Relaxed crystal structures

CaLuCuS3 (Cmcm), relaxed in HSE06:
{"group": "Cmcm", "cell": {"a": 3.818, "b": 12.582, "c": 10.06}, "sites": [["Ca", "4c", 0, 0.2455, 0.25], ["Lu", "4a", 0, 0, 0], ["Cu", "4c", 0, 0.5226, 0.25], ["S", "4c", 0, 0.9133, 0.25], ["S", "8f", 0, 0.3616, 0.5705]]}

BaDyCuTe3 (Cmcm), relaxed in HSE06:
{"group": "Cmcm", "cell": {"a": 4.435, "b": 14.919, "c": 11.389}, "sites": [["Ba", "4c", 0, 0.2493, 0.25], ["Dy", "4a", 0, 0, 0], ["Cu", "4c", 0, 0.5312, 0.25], ["Te", "4c", 0, 0.9286, 0.25], ["Te", "8f", 0, 0.3642, 0.5608]]}

BaErCuSe3 (Cmcm), relaxed in HSE06:
{"group": "Cmcm", "cell": {"a": 4.156, "b": 14.016, "c": 10.564}, "sites": [["Ba", "4c", 0, 0.2521, 0.25], ["Er", "4a", 0, 0, 0], ["Cu", "4c", 0, 0.5311, 0.25], ["Se", "4c", 0, 0.9305, 0.25], ["Se", "8f", 0, 0.3675, 0.5597]]}

KLiZrSe3 (Cmcm), relaxed in HSE06:
{"group": "Cmcm", "cell": {"a": 3.954, "b": 14.602, "c": 10.397}, "sites": [["K", "4c", 0, 0.259, 0.25], ["Li", "4c", 0, 0.5382, 0.25], ["Zr", "4a", 0, 0, 0], ["Se", "4c", 0, 0.9412, 0.25], ["Se", "8f", 0, 0.3775, 0.5467]]}

KLiZrS3 (Cmcm), relaxed in HSE06:
{"group": "Cmcm", "cell": {"a": 3.8, "b": 14.017, "c": 9.977}, "sites": [["K", "4c", 0, 0.2629, 0.25], ["Li", "4c", 0, 0.5406, 0.25], ["Zr", "4a", 0, 0, 0], ["S", "4c", 0, 0.9464, 0.25], ["S", "8f", 0, 0.38, 0.5466]]}
